Relaxed surfaces of CaPdAs (I41md)

Miller indices refer to the conventional cell with roughly a = 4.2 Å, c = 14.6 Å. A slab's termination, or an adsorbate's site, needn't be the most stable one. Unless it was free, the lattice is the bulk crystal's, which may come from another functional.

A (112) slab (6 As, 6 Ca and 6 Pd atoms), relaxed in RPBE with the first 10 atoms held:
18
Lattice="5.9774 0 0 0 8.1485 0 0 0 21.4907" pbc="T T F"
Pd 4.597 1.696 6.534
Pd 5.864 5.77 6.534
Ca 1.322 3.013 6.848
Ca 3.162 7.087 6.848
As 0.356 0.001 6.894
As 4.127 4.075 6.894
Pd 1.494 0.713 9.04
Pd 2.989 4.787 9.04
Ca 4.483 1.884 9.502
Ca 0 5.958 9.502
As 1.505 3.016 10.039
As 2.978 7.09 10.039
Pd 5.924 3.645 11.886
Pd 4.536 7.719 11.886
Ca 1.482 0.716 12.192
Ca 3.001 4.79 12.192
As 4.41 1.879 12.715
As 0.074 5.954 12.715

A (112) slab with H added as an adsorbate (6 As, 6 Ca, 1 H and 6 Pd atoms), relaxed in RPBE with the first 10 atoms held:
19
Lattice="5.9774 0 0 0 8.1485 0 0 0 21.4907" pbc="T T F"
As 4.417 1.881 6.317
As 0.066 5.955 6.317
Ca 1.483 0.721 6.835
Ca 3 4.795 6.835
Pd 5.932 3.642 7.161
Pd 4.529 7.716 7.161
As 1.494 3.021 9.04
As 2.989 7.095 9.04
Ca 4.483 1.884 9.489
Ca 0 5.958 9.489
Pd 1.458 0.713 9.943
Pd 3.015 4.777 10.047
As 0.144 0.091 11.965
As 4.394 4.093 12.004
Ca 1.455 2.957 12.174
Ca 3.032 7.138 12.175
Pd 4.371 1.706 12.624
Pd 5.906 5.899 12.568
H 2.883 1.268 13.269

A (112) slab with H added as an adsorbate (6 As, 6 Ca, 1 H and 6 Pd atoms), relaxed in RPBE with the first 10 atoms held:
19
Lattice="5.9774 0 0 0 8.1485 0 0 0 21.4907" pbc="T T F"
Pd 4.597 1.696 6.534
Pd 5.864 5.77 6.534
Ca 1.322 3.013 6.848
Ca 3.162 7.087 6.848
As 0.356 0.001 6.894
As 4.127 4.075 6.894
Pd 1.494 0.713 9.04
Pd 2.989 4.787 9.04
Ca 4.483 1.884 9.502
Ca 0 5.958 9.502
As 1.55 2.994 10.02
As 3.026 7.113 10.035
Pd 0.012 3.651 11.883
Pd 4.582 7.766 11.903
Ca 3.089 4.766 12.144
Ca 1.535 0.778 12.189
As 4.422 1.938 12.7
As 0.223 6.03 12.764
H 5.75 5.868 14.228

A (112) slab with H added as an adsorbate (6 As, 6 Ca, 1 H and 6 Pd atoms), relaxed in RPBE with the first 10 atoms held:
19
Lattice="5.9774 0 0 0 8.1485 0 0 0 21.4907" pbc="T T F"
As 4.417 1.881 6.317
As 0.066 5.955 6.317
Ca 1.483 0.721 6.835
Ca 3 4.795 6.835
Pd 5.932 3.642 7.161
Pd 4.529 7.716 7.161
As 1.494 3.021 9.04
As 2.989 7.095 9.04
Ca 4.483 1.884 9.489
Ca 0 5.958 9.489
Pd 1.507 0.715 9.975
Pd 3.005 4.776 10.051
As 0.162 0.089 11.956
As 4.364 4.029 12.021
Ca 1.393 2.97 12.184
Ca 3.077 7.11 12.198
Pd 5.915 5.857 12.473
Pd 4.374 1.708 12.71
H 3.635 0.625 13.724
